Relaxed structures from a DFT study of Rh(Me-amd)(CO)2 adsorbed on Al/Rh-terminated RhAl(110)

They can include metastable forms and reference structures, such as a clean host or a free molecule. Learned potentials proposed many of the starting structures, and made any amorphous part.

A slab (Al56C6H9N2O2Rh57), relaxed in rev-vdW-DF2 with the first 56 atoms held:
132
Lattice="14.6469 0 0 -4.8823 12.0831 0 0 0 25" pbc="T T F"
Al 3.662 0 6
Al 10.985 0 6
Rh 1.221 0.863 6
Rh 8.544 0.863 6
Al 6.103 1.726 6
Al 13.426 1.726 6
Rh 3.662 2.589 6
Rh 10.985 2.589 6
Al 1.221 3.452 6
Al 8.544 3.452 6
Rh -1.221 4.315 6
Rh 6.103 4.315 6
Al 3.662 5.178 6
Al 10.985 5.178 6
Rh 1.221 6.042 6
Rh 8.544 6.042 6
Al -1.221 6.905 6
Al 6.103 6.905 6
Rh 3.662 7.768 6
Rh 10.985 7.768 6
Al 1.221 8.631 6
Al 8.544 8.631 6
Rh -1.221 9.494 6
Rh 6.103 9.494 6
Al -3.662 10.357 6
Al 3.662 10.357 6
Rh 1.221 11.22 6
Rh 8.544 11.22 6
Al 0 0 8.114
Al 7.323 0 8.114
Rh 4.882 0.863 8.114
Rh 12.206 0.863 8.114
Al 2.441 1.726 8.114
Al 9.765 1.726 8.114
Rh 0 2.589 8.114
Rh 7.323 2.589 8.114
Al 4.882 3.452 8.114
Al 12.206 3.452 8.114
Rh 2.441 4.315 8.114
Rh 9.765 4.315 8.114
Al 0 5.178 8.114
Al 7.323 5.178 8.114
Rh -2.441 6.042 8.114
Rh 4.882 6.042 8.114
Al 2.441 6.905 8.114
Al 9.765 6.905 8.114
Rh 0 7.768 8.114
Rh 7.323 7.768 8.114
Al -2.441 8.631 8.114
Al 4.882 8.631 8.114
Rh 2.441 9.494 8.114
Rh 9.765 9.494 8.114
Al 0 10.357 8.114
Al 7.323 10.357 8.114
Rh -2.441 11.22 8.114
Rh 4.882 11.22 8.114
Al 3.662 0.001 10.234
Rh 1.201 0.894 10.204
Rh 8.558 0.873 10.203
Al 6.105 1.721 10.243
Al 13.42 1.721 10.22
Rh 3.661 2.591 10.185
Rh 10.969 2.605 10.225
Rh -1.205 4.293 10.208
Rh 6.1 4.31 10.176
Al 3.658 5.174 10.238
Rh 1.224 6.035 10.182
Rh 8.554 6.019 10.182
Al -1.212 6.912 10.227
Al 6.097 6.907 10.233
Rh 3.658 7.765 10.181
Rh 10.985 7.772 10.165
Al 1.223 8.633 10.238
Al 8.542 8.627 10.227
Rh -1.213 9.491 10.175
Rh 6.098 9.492 10.175
Al -3.657 10.357 10.23
Al 3.658 10.36 10.235
Rh 1.222 11.225 10.184
Rh 8.546 11.202 10.151
Al 6.095 12.081 10.225
Al 8.55 3.444 10.268
Al 1.219 3.451 10.275
Al 10.978 5.183 10.26
Rh 12.283 0.8 12.201
Rh 4.872 0.855 12.25
Rh 7.316 2.575 12.246
Rh 4.865 6.043 12.242
Rh -2.419 6.106 12.227
Rh 0.009 7.778 12.245
Rh 7.321 7.771 12.231
Rh 2.442 9.495 12.244
Rh 9.774 9.481 12.236
Rh -2.432 11.223 12.227
Rh 4.888 11.22 12.229
Al 12.148 3.576 12.334
Rh 2.443 4.312 12.259
Al 7.328 0 12.401
Al 2.447 1.718 12.417
Rh -0.052 2.536 12.428
Al 4.889 3.441 12.416
Rh 9.68 4.363 12.387
Al 0.019 5.198 12.402
Al 7.261 5.2 12.351
Al 2.435 6.917 12.426
Al 9.772 6.936 12.35
Al 4.884 8.631 12.409
Al -2.427 8.666 12.429
Al 7.342 10.348 12.397
Al 0.004 10.356 12.428
Al 9.791 12.012 12.394
Al 9.871 1.752 12.63
C -0.131 2.127 14.403
Rh 12.508 2.366 14.385
N 9.526 4.19 14.54
N 10.241 1.961 14.582
H 5.378 11.946 14.626
H 8.681 6.12 14.654
C 9.81 3.114 15.23
C 10.103 0.694 15.337
O 0.585 1.83 15.296
C 9.154 5.382 15.313
C 12.667 3.737 15.683
H 9.094 0.59 15.768
H 10.047 5.854 15.761
H 10.856 0.588 16.134
H 8.43 5.15 16.109
O -1.854 4.677 16.346
C 9.687 3.089 16.735
H 8.633 2.949 17.026
H 10.27 2.273 17.17
H 10.035 4.028 17.18

A slab (Al56C6H9N2O2Rh57), relaxed in rev-vdW-DF2 with the first 56 atoms held:
132
Lattice="14.6469 0 0 -4.8823 12.0831 0 0 0 25" pbc="T T F"
Al 3.662 0 6
Al 10.985 0 6
Rh 1.221 0.863 6
Rh 8.544 0.863 6
Al 6.103 1.726 6
Al 13.426 1.726 6
Rh 3.662 2.589 6
Rh 10.985 2.589 6
Al 1.221 3.452 6
Al 8.544 3.452 6
Rh -1.221 4.315 6
Rh 6.103 4.315 6
Al 3.662 5.178 6
Al 10.985 5.178 6
Rh 1.221 6.042 6
Rh 8.544 6.042 6
Al -1.221 6.905 6
Al 6.103 6.905 6
Rh 3.662 7.768 6
Rh 10.985 7.768 6
Al 1.221 8.631 6
Al 8.544 8.631 6
Rh -1.221 9.494 6
Rh 6.103 9.494 6
Al -3.662 10.357 6
Al 3.662 10.357 6
Rh 1.221 11.22 6
Rh 8.544 11.22 6
Al 0 0 8.114
Al 7.323 0 8.114
Rh 4.882 0.863 8.114
Rh 12.206 0.863 8.114
Al 2.441 1.726 8.114
Al 9.765 1.726 8.114
Rh 0 2.589 8.114
Rh 7.323 2.589 8.114
Al 4.882 3.452 8.114
Al 12.206 3.452 8.114
Rh 2.441 4.315 8.114
Rh 9.765 4.315 8.114
Al 0 5.178 8.114
Al 7.323 5.178 8.114
Rh -2.441 6.042 8.114
Rh 4.882 6.042 8.114
Al 2.441 6.905 8.114
Al 9.765 6.905 8.114
Rh 0 7.768 8.114
Rh 7.323 7.768 8.114
Al -2.441 8.631 8.114
Al 4.882 8.631 8.114
Rh 2.441 9.494 8.114
Rh 9.765 9.494 8.114
Al 0 10.357 8.114
Al 7.323 10.357 8.114
Rh -2.441 11.22 8.114
Rh 4.882 11.22 8.114
Rh 1.25 0.831 10.216
Rh 8.547 0.863 10.178
Al 6.113 1.741 10.23
Al 13.43 1.725 10.236
Rh 3.656 2.577 10.193
Rh 10.991 2.581 10.181
Al 1.223 3.443 10.24
Al 8.551 3.45 10.235
Rh -1.22 4.318 10.18
Rh 6.109 4.322 10.173
Al 3.659 5.175 10.232
Al 10.982 5.166 10.236
Rh 8.546 6.038 10.179
Rh 1.189 6.085 10.223
Al 6.102 6.904 10.235
Rh 3.658 7.763 10.18
Rh 10.979 7.763 10.175
Al 1.232 8.64 10.244
Al 8.527 8.619 10.227
Rh -1.217 9.501 10.208
Rh 6.101 9.491 10.178
Al -3.669 10.351 10.245
Al 3.674 10.357 10.233
Rh 1.234 11.226 10.168
Rh 8.542 11.213 10.175
Al 6.102 12.079 10.236
Al 3.656 0.007 10.272
Al -1.234 6.899 10.251
Rh 4.927 0.893 12.228
Rh 12.202 0.852 12.243
Rh 0.013 2.573 12.236
Rh 7.344 2.606 12.243
Rh 2.451 4.298 12.227
Rh 9.77 4.301 12.243
Rh 4.886 6.043 12.239
Rh 12.193 6.003 12.242
Rh 7.312 7.753 12.243
Rh 2.485 9.481 12.235
Rh 9.709 9.466 12.226
Rh 4.887 11.218 12.243
Al 14.619 0.011 12.34
Al -2.519 8.555 12.31
Al 0.128 10.444 12.301
Al 7.37 0.032 12.423
Al 9.771 1.72 12.433
Al 12.213 3.422 12.434
Al 4.909 3.476 12.366
Al 0.012 5.13 12.402
Al 7.331 5.179 12.432
Al 2.465 6.879 12.417
Al 9.735 6.87 12.425
Rh -0.022 7.746 12.427
Al 4.904 8.623 12.433
Al 7.295 10.345 12.422
Rh -2.455 11.144 12.367
Al 2.434 1.693 12.645
Rh -1.013 9.662 14.253
C -0.318 7.689 14.385
N -2.58 11.183 14.53
N 2.813 1.387 14.605
H 10.57 9.679 14.555
H 3.129 3.454 14.723
C 2.657 0.25 15.235
C -3.708 10.481 15.212
O -0.274 7.009 15.347
C 3.175 2.576 15.387
H 10.105 11.184 15.391
C 0.254 10.132 15.577
H 4.198 2.497 15.788
H 2.469 2.743 16.214
H -3.407 10.029 16.17
O 1.081 10.451 16.318
C 2.814 0.171 16.729
H 3.74 0.678 17.033
H -2.021 11.218 17.078
H 1.981 0.68 17.241

A slab (Al56C6H9N2O2Rh57), relaxed in rev-vdW-DF2 with the first 56 atoms held:
132
Lattice="14.6469 0 0 -4.8823 12.0831 0 0 0 25" pbc="T T F"
Al 3.662 0 6
Al 10.985 0 6
Rh 1.221 0.863 6
Rh 8.544 0.863 6
Al 6.103 1.726 6
Al 13.426 1.726 6
Rh 3.662 2.589 6
Rh 10.985 2.589 6
Al 1.221 3.452 6
Al 8.544 3.452 6
Rh -1.221 4.315 6
Rh 6.103 4.315 6
Al 3.662 5.178 6
Al 10.985 5.178 6
Rh 1.221 6.042 6
Rh 8.544 6.042 6
Al -1.221 6.905 6
Al 6.103 6.905 6
Rh 3.662 7.768 6
Rh 10.985 7.768 6
Al 1.221 8.631 6
Al 8.544 8.631 6
Rh -1.221 9.494 6
Rh 6.103 9.494 6
Al -3.662 10.357 6
Al 3.662 10.357 6
Rh 1.221 11.22 6
Rh 8.544 11.22 6
Al 0 0 8.114
Al 7.323 0 8.114
Rh 4.882 0.863 8.114
Rh 12.206 0.863 8.114
Al 2.441 1.726 8.114
Al 9.765 1.726 8.114
Rh 0 2.589 8.114
Rh 7.323 2.589 8.114
Al 4.882 3.452 8.114
Al 12.206 3.452 8.114
Rh 2.441 4.315 8.114
Rh 9.765 4.315 8.114
Al 0 5.178 8.114
Al 7.323 5.178 8.114
Rh -2.441 6.042 8.114
Rh 4.882 6.042 8.114
Al 2.441 6.905 8.114
Al 9.765 6.905 8.114
Rh 0 7.768 8.114
Rh 7.323 7.768 8.114
Al -2.441 8.631 8.114
Al 4.882 8.631 8.114
Rh 2.441 9.494 8.114
Rh 9.765 9.494 8.114
Al 0 10.357 8.114
Al 7.323 10.357 8.114
Rh -2.441 11.22 8.114
Rh 4.882 11.22 8.114
Al 3.662 0.006 10.233
Rh 1.221 0.862 10.169
Rh 8.545 0.866 10.181
Al 6.106 1.73 10.238
Al 13.424 1.722 10.229
Rh 3.671 2.586 10.173
Rh 10.983 2.594 10.178
Al 1.226 3.446 10.233
Al 8.543 3.455 10.239
Rh 6.106 4.32 10.182
Rh -1.236 4.35 10.212
Al 3.667 5.177 10.228
Rh 8.545 6.041 10.181
Rh 1.193 6.069 10.212
Al -1.221 6.905 10.243
Al 6.102 6.906 10.239
Rh 11.003 7.735 10.206
Rh 3.657 7.769 10.178
Al 8.537 8.634 10.233
Rh -1.197 9.469 10.204
Rh 6.097 9.492 10.181
Al -3.667 10.362 10.231
Al 3.661 10.36 10.24
Rh 1.223 11.222 10.179
Rh 8.535 11.224 10.176
Al 6.098 12.081 10.239
Al 10.98 5.176 10.258
Al 1.226 8.637 10.254
Rh 4.885 0.873 12.244
Rh 12.197 0.86 12.242
Rh -0.005 2.559 12.226
Rh 7.326 2.598 12.245
Rh 2.471 4.308 12.224
Rh 9.761 4.317 12.249
Rh 4.881 6.046 12.243
Rh 7.318 7.774 12.244
Rh 2.441 9.499 12.247
Rh 9.745 9.506 12.229
Rh -2.446 11.241 12.23
Rh 4.876 11.22 12.246
Al 7.325 0.016 12.421
Al 2.444 1.732 12.414
Al 9.76 1.718 12.419
Al 12.2 3.429 12.361
Al 4.894 3.455 12.426
Al 0.062 5.099 12.391
Al 7.311 5.187 12.425
Rh -2.454 6.084 12.435
Al 2.461 6.901 12.363
Al 9.72 6.926 12.399
Rh -0.039 7.809 12.425
Al 4.886 8.633 12.421
Al -2.501 8.711 12.367
Al -0.005 10.413 12.394
Al 7.312 10.362 12.431
Al 9.759 12.076 12.422
C 12.006 6.255 14.409
C -0.186 8.083 14.386
Rh -0.597 6.077 14.54
H 13.562 2.55 15.023
H 2.954 5.695 15.098
O 11.25 6.367 15.305
O -0.094 8.853 15.274
H 12.126 3.408 15.655
H 2.423 7.301 15.683
C 13.195 3.221 15.828
H 1.839 2.942 15.854
N -0.75 4.481 15.868
N 0.968 5.824 15.873
C 2.356 6.22 15.871
C 0.545 4.593 16.182
C 1.406 3.494 16.708
H 13.287 2.692 16.791
H 2.816 6.027 16.854
H 0.829 2.782 17.31
H 2.236 3.887 17.308

A slab (Al56C6H9N2O2Rh57), relaxed in rev-vdW-DF2 with the first 56 atoms held:
132
Lattice="14.6469 0 0 -4.8823 12.0831 0 0 0 25" pbc="T T F"
Al 3.662 0 6
Al 10.985 0 6
Rh 1.221 0.863 6
Rh 8.544 0.863 6
Al 6.103 1.726 6
Al 13.426 1.726 6
Rh 3.662 2.589 6
Rh 10.985 2.589 6
Al 1.221 3.452 6
Al 8.544 3.452 6
Rh -1.221 4.315 6
Rh 6.103 4.315 6
Al 3.662 5.178 6
Al 10.985 5.178 6
Rh 1.221 6.042 6
Rh 8.544 6.042 6
Al -1.221 6.905 6
Al 6.103 6.905 6
Rh 3.662 7.768 6
Rh 10.985 7.768 6
Al 1.221 8.631 6
Al 8.544 8.631 6
Rh -1.221 9.494 6
Rh 6.103 9.494 6
Al -3.662 10.357 6
Al 3.662 10.357 6
Rh 1.221 11.22 6
Rh 8.544 11.22 6
Al 0 0 8.114
Al 7.323 0 8.114
Rh 4.882 0.863 8.114
Rh 12.206 0.863 8.114
Al 2.441 1.726 8.114
Al 9.765 1.726 8.114
Rh 0 2.589 8.114
Rh 7.323 2.589 8.114
Al 4.882 3.452 8.114
Al 12.206 3.452 8.114
Rh 2.441 4.315 8.114
Rh 9.765 4.315 8.114
Al 0 5.178 8.114
Al 7.323 5.178 8.114
Rh -2.441 6.042 8.114
Rh 4.882 6.042 8.114
Al 2.441 6.905 8.114
Al 9.765 6.905 8.114
Rh 0 7.768 8.114
Rh 7.323 7.768 8.114
Al -2.441 8.631 8.114
Al 4.882 8.631 8.114
Rh 2.441 9.494 8.114
Rh 9.765 9.494 8.114
Al 0 10.357 8.114
Al 7.323 10.357 8.114
Rh -2.441 11.22 8.114
Rh 4.882 11.22 8.114
Al 3.673 0.003 10.232
Rh 1.229 0.867 10.179
Rh 8.539 0.868 10.178
Al 6.102 1.726 10.236
Al 13.437 1.734 10.246
Rh 3.661 2.59 10.179
Rh 11.011 2.552 10.213
Al 1.225 3.464 10.236
Al 8.544 3.454 10.232
Rh -1.22 4.314 10.179
Rh 6.098 4.316 10.177
Al 3.657 5.177 10.235
Al 10.984 5.176 10.233
Rh 1.218 6.048 10.18
Rh 8.522 6.069 10.185
Al -1.222 6.905 10.234
Rh 3.661 7.766 10.179
Rh 10.959 7.8 10.197
Al 1.218 8.633 10.237
Rh -1.224 9.496 10.175
Rh 6.112 9.471 10.181
Al 3.653 10.358 10.232
Rh 1.222 11.217 10.181
Rh 8.549 11.224 10.211
Al 6.089 12.077 10.248
Al 6.102 6.901 10.263
Al 8.538 8.634 10.277
Al -3.667 10.355 10.271
Rh 4.891 0.866 12.243
Rh 0.008 2.625 12.237
Rh 7.315 2.591 12.242
Rh 2.44 4.326 12.246
Rh 9.761 4.316 12.226
Rh -2.438 6.048 12.236
Rh 4.866 6.027 12.243
Rh -0.005 7.774 12.243
Rh 2.437 9.491 12.246
Rh -2.394 11.222 12.24
Rh 4.837 11.219 12.232
Al 0.114 0.064 12.333
Al 7.218 10.331 12.313
Al 7.31 0.007 12.438
Rh 12.158 0.889 12.401
Al 9.721 1.748 12.405
Al 2.477 1.755 12.422
Al 4.874 3.443 12.427
Al 12.194 3.487 12.409
Al 0.003 5.201 12.431
Al 7.329 5.15 12.377
Al 2.429 6.905 12.422
Al 9.795 6.862 12.379
Rh 7.357 7.757 12.372
Al -2.434 8.621 12.361
Al 4.854 8.63 12.368
Rh 9.709 9.473 12.397
Al 0.021 10.358 12.423
Rh 8.624 11.402 14.249
C 12.018 0.719 14.4
N 7.513 7.995 14.508
H 5.936 6.615 14.649
N 9.433 9.392 14.561
H -3.233 10.04 14.837
C 8.378 8.716 15.185
O 11.41 1.117 15.329
C 6.43 7.364 15.279
H 11.118 8.347 15.331
C 10.7 9.37 15.33
C 14.486 0.25 15.587
H 5.668 8.112 15.567
H 6.803 6.867 16.187
O 0.428 0.883 16.352
H 10.583 9.703 16.372
C 8.257 8.84 16.689
H 7.206 8.951 16.98
H 8.796 9.716 17.06
H 8.654 7.947 17.201
